Relaxed structures: I41md NbP(001) on P21/c HfO2(11-1)

4 cells of NbP(001) on 1 of HfO2(11-1), with [100] along [101]; the film is strained by +0.8% and −2.8% in the plane and +1.0% along its normal. The learned potential PET-MAD placed the film on the substrate, for up to three pairs of terminations. DFT then relaxed up to 6 Å on each side of the interface, with the rest of the substrate held and the rest of the film rigid, and the same atoms of each slab alone.

The interface (24 Hf, 20 Nb, 48 O and 20 P atoms), relaxed in r2SCAN+rVV10:
112
Lattice="6.7011 0 0 3.2166 6.506 0 0 0 46.08" pbc="T T F"
O 4.355 2.137 7.036
O 1.394 1.304 7.482
O 6.086 4.485 7.581
Hf 6.097 2.254 7.931
O 5.948 0.157 7.986
O 3.078 4.288 8.144
Hf 4.458 5.872 8.205
Hf 2.988 2.244 8.467
Hf 7.857 5.16 8.492
O 3.2 0.106 8.99
O 7.709 3.191 9.194
O 4.912 2.402 9.526
O 4.22 6.134 10.167
O 8.156 5.437 10.549
O 2.738 2.02 10.767
Hf 6.169 6.36 11.091
O 5.993 4.32 11.246
Hf 7.93 3.392 11.33
Hf 4.686 2.76 11.519
O 6.627 1.845 11.633
Hf 9.644 6.339 11.796
O 3.189 4.167 12.095
O 4.452 0.744 12.304
O 4.879 6.458 12.674
O 7.72 3.814 13.344
O 4.93 3.023 13.714
O 9.41 6.116 13.923
Hf 2.956 3.932 14.232
O 2.761 1.908 14.373
Hf 4.698 1.02 14.492
Hf 1.467 0.35 14.664
O 6.621 5.967 14.783
Hf 6.426 3.943 14.924
O 6.673 1.759 15.233
O 4.452 4.853 15.442
O 8.363 4.062 15.813
O 4.503 1.417 16.482
O 1.714 0.626 16.852
O 6.194 3.72 17.061
Hf 6.441 1.535 17.371
O 9.462 6.017 17.511
Hf 4.698 5.129 17.631
Hf 8.168 4.459 17.802
O 3.404 3.57 17.922
Hf 3.209 1.546 18.062
O 6.673 5.868 18.372
O 1.235 2.456 18.58
O 5.147 1.665 18.951
O 4.503 5.526 19.62
O 8.411 4.736 19.991
O 2.975 1.316 20.2
Hf 6.438 5.641 20.522
O 6.249 3.621 20.712
Hf 1.49 2.731 20.754
Hf 4.95 2.031 20.941
O 6.891 1.168 21.044
Hf 3.193 5.663 21.214
O 3.48 3.479 21.479
O 4.703 0.038 21.742
O 5.169 5.833 22.14
O 8.06 3.055 22.757
O 5.121 2.256 23.102
O 2.943 5.396 23.331
Hf 3.271 3.225 23.625
Hf 4.986 0.29 24.104
Hf 4.863 6.151 24.115
O 3.042 1.19 24.227
Hf 6.642 3.169 24.241
O 6.903 5.231 24.456
O 6.956 1.14 24.557
O 4.746 4.198 24.743
O 2.078 3.325 25.268
Nb 2.612 1.605 26.568
Nb 5.981 4.686 26.625
Nb 6.027 1.35 26.703
Nb 2.468 4.728 26.835
P 4.324 6.331 27.526
P 4.33 3.052 27.622
P 7.509 6.365 27.608
P 7.555 3.063 27.688
Nb 4.269 1.459 29.545
Nb 4.221 4.707 29.523
Nb 0.935 1.433 29.551
Nb 7.562 4.72 29.565
P 2.568 3.085 30.52
P 5.925 3.074 30.52
P 5.853 6.329 30.519
P 9.212 6.331 30.513
Nb 4.246 3.08 32.419
Nb 7.597 3.08 32.419
Nb 4.179 6.333 32.419
Nb 7.53 6.333 32.419
P 2.606 1.454 33.384
P 5.957 1.454 33.384
P 2.539 4.707 33.384
P 5.89 4.707 33.384
Nb 2.577 3.079 35.289
Nb 5.928 3.079 35.289
Nb 5.861 6.332 35.289
Nb 9.211 6.332 35.289
P 0.933 1.451 36.269
P 4.284 1.451 36.269
P 4.217 4.704 36.269
P 7.568 4.704 36.269
Nb 2.612 1.449 38.201
Nb 5.963 1.449 38.201
Nb 2.545 4.702 38.201
Nb 5.896 4.702 38.201
P 4.252 3.076 39.118
P 7.603 3.076 39.118
P 4.185 6.329 39.118
P 7.536 6.329 39.118

The slab of P21/c HfO2(11-1) alone (24 Hf and 48 O atoms), relaxed in r2SCAN+rVV10:
72
Lattice="6.7011 0 0 3.2166 6.506 0 0 0 32" pbc="T T F"
O 4.355 2.137 6.891
O 1.394 1.304 7.337
O 6.086 4.485 7.436
O 5.948 0.157 7.84
Hf 6.097 2.254 7.786
O 3.078 4.288 7.999
Hf 4.458 5.872 8.06
Hf 2.988 2.244 8.322
Hf 7.857 5.16 8.347
O 3.2 0.106 8.844
O 7.709 3.191 9.049
O 4.912 2.402 9.381
O 4.22 6.134 10.021
O 8.156 5.437 10.404
O 2.738 2.02 10.621
Hf 6.169 6.36 10.945
O 5.993 4.32 11.1
Hf 7.93 3.392 11.185
Hf 4.686 2.76 11.374
O 6.627 1.845 11.488
Hf 9.644 6.339 11.651
O 3.189 4.167 11.95
O 4.452 0.744 12.159
O 4.879 6.458 12.529
O 7.72 3.814 13.198
O 4.93 3.023 13.569
O 9.41 6.116 13.777
Hf 2.956 3.932 14.087
O 2.761 1.908 14.227
Hf 4.698 1.02 14.347
Hf 1.467 0.35 14.519
O 6.621 5.967 14.638
Hf 6.426 3.943 14.778
O 6.673 1.759 15.088
O 4.452 4.853 15.297
O 8.363 4.062 15.667
O 4.503 1.417 16.337
O 1.714 0.626 16.707
O 6.194 3.72 16.916
Hf 6.441 1.535 17.225
O 9.462 6.017 17.366
Hf 4.698 5.129 17.485
Hf 8.168 4.459 17.657
O 3.404 3.57 17.776
Hf 3.209 1.546 17.917
O 6.673 5.868 18.226
O 1.235 2.456 18.435
O 5.147 1.665 18.806
O 4.503 5.526 19.475
O 8.401 4.746 19.846
O 2.973 1.311 20.057
Hf 6.436 5.645 20.353
O 6.231 3.632 20.496
Hf 1.475 2.72 20.626
Hf 4.933 2.094 20.817
O 6.877 1.162 20.916
Hf 3.209 5.629 21.052
O 3.422 3.464 21.367
O 4.709 0.043 21.598
O 5.163 5.835 21.977
O 7.94 3.12 22.608
O 5.16 2.298 22.947
O 2.967 5.383 23.153
Hf 4.999 0.319 23.65
Hf 3.163 3.246 23.675
O 3.075 1.194 23.949
Hf 4.921 6.115 23.939
Hf 6.756 3.228 24.209
O 6.91 5.333 24.169
O 6.777 1.004 24.55
O 4.763 4.176 24.662
O 1.807 3.331 25.099

The strained slab of I41md NbP(001) alone (20 Nb and 20 P atoms), relaxed in r2SCAN+rVV10:
40
Lattice="6.7011 0 0 3.2166 6.506 0 0 0 25.6" pbc="T T F"
Nb 2.607 1.454 6.576
Nb 5.955 1.454 6.576
Nb 2.539 4.708 6.576
Nb 5.888 4.708 6.576
P 4.247 3.081 7.424
P 7.598 3.081 7.423
P 4.18 6.335 7.424
P 7.531 6.334 7.424
Nb 0.931 1.455 9.362
Nb 4.282 1.455 9.362
Nb 4.215 4.708 9.362
Nb 7.565 4.708 9.362
P 2.573 3.081 10.333
P 5.924 3.081 10.333
P 5.857 6.334 10.333
P 9.207 6.334 10.333
Nb 4.249 3.081 12.228
Nb 7.599 3.081 12.228
Nb 4.182 6.334 12.228
Nb 7.532 6.334 12.228
P 2.608 1.456 13.194
P 5.959 1.456 13.194
P 2.541 4.709 13.194
P 5.892 4.709 13.194
Nb 2.579 3.081 15.099
Nb 5.93 3.081 15.099
Nb 5.863 6.334 15.099
Nb 9.213 6.334 15.099
P 0.936 1.453 16.078
P 4.286 1.453 16.078
P 4.219 4.706 16.078
P 7.57 4.706 16.078
Nb 2.615 1.45 18.011
Nb 5.965 1.45 18.011
Nb 2.548 4.703 18.011
Nb 5.898 4.703 18.011
P 4.255 3.078 18.928
P 7.605 3.078 18.928
P 4.188 6.33 18.928
P 7.538 6.33 18.928
